Relaxed crystal structures

Zr3MnN (Cmcm), relaxed in r2SCAN+rVV10:
{"group": "Cmcm", "cell": {"a": 3.287, "b": 11.706, "c": 8.901}, "sites": [["Zr", "8f", 0, 0.3717, 0.0491], ["Zr", "4c", 0, 0.0478, 0.25], ["Mn", "4c", 0, 0.7442, 0.25], ["N", "4a", 0, 0, 0]]}

Zr3MnN (Cmcm), no spin, relaxed in r2SCAN+rVV10:
{"group": "Cmcm", "cell": {"a": 3.291, "b": 11.299, "c": 8.613}, "sites": [["Zr", "8f", 0, 0.365, 0.0598], ["Zr", "4c", 0, 0.0623, 0.25], ["Mn", "4c", 0, 0.741, 0.25], ["N", "4a", 0, 0, 0]]}

MnNi3N (Pmmm), relaxed in r2SCAN+rVV10:
{"group": "Pmmm", "cell": {"a": 2.646, "b": 5.358, "c": 3.664}, "sites": [["N", "1a", 0, 0, 0], ["Ni", "1c", 0, 0, 0.5], ["Ni", "2o", 0.5, 0.26, 0], ["Mn", "1g", 0, 0.5, 0.5]]}

Mn3NiN (Pm-3m), relaxed in r2SCAN+rVV10:
{"group": "Pm-3m", "cell": {"a": 3.863}, "sites": [["Mn", "3c", 0, 0.5, 0.5], ["Ni", "1a", 0, 0, 0], ["N", "1b", 0.5, 0.5, 0.5]]}

Mn3PtN (P4/nmm), relaxed in r2SCAN+rVV10:
{"group": "P4/nmm", "origin": 2, "cell": {"a": 2.917, "c": 14.899}, "sites": [["Mn", "2c", 0.25, 0.25, 0.068], ["N", "2c", 0.25, 0.25, 0.9258], ["Mn", "2c", 0.25, 0.25, 0.793], ["Pt", "2c", 0.25, 0.25, 0.3242], ["Mn", "2c", 0.25, 0.25, 0.5603]]}

Mn3NiN (P4/nmm), relaxed in r2SCAN+rVV10:
{"group": "P4/nmm", "origin": 2, "cell": {"a": 2.939, "c": 13.361}, "sites": [["Mn", "2c", 0.25, 0.25, 0.0765], ["N", "2c", 0.25, 0.25, 0.9181], ["Mn", "2c", 0.25, 0.25, 0.7718], ["Ni", "2c", 0.25, 0.25, 0.3399], ["Mn", "2c", 0.25, 0.25, 0.5561]]}

Mn3NiN (P4/nmm), relaxed in r2SCAN+rVV10:
{"group": "P4/nmm", "origin": 2, "cell": {"a": 2.967, "c": 12.875}, "sites": [["Mn", "2c", 0.25, 0.25, 0.0794], ["N", "2c", 0.25, 0.25, 0.9151], ["Mn", "2c", 0.25, 0.25, 0.7676], ["Mn", "2c", 0.25, 0.25, 0.3484], ["Ni", "2c", 0.25, 0.25, 0.5528]]}

Mn3NiN (P21/m), relaxed in r2SCAN+rVV10:
{"group": "P2_1/m", "cell": {"a": 5.692, "b": 3.062, "c": 7.241, "beta": 113.95}, "sites": [["Ni", "2e", 0.9072, 0.25, 0.0828], ["Mn", "2e", 0.4326, 0.25, 0.1161], ["Mn", "2e", 0.1874, 0.25, 0.6577], ["Mn", "2e", 0.7019, 0.25, 0.6387], ["N", "2e", 0.0757, 0.25, 0.3662]]}

ZrMn3N (P4/mmm), relaxed in r2SCAN+rVV10:
{"group": "P4/mmm", "cell": {"a": 3.194, "c": 6.663}, "sites": [["N", "1a", 0, 0, 0], ["Zr", "1c", 0.5, 0.5, 0], ["Mn", "2g", 0, 0, 0.2964], ["Mn", "1d", 0.5, 0.5, 0.5]]}
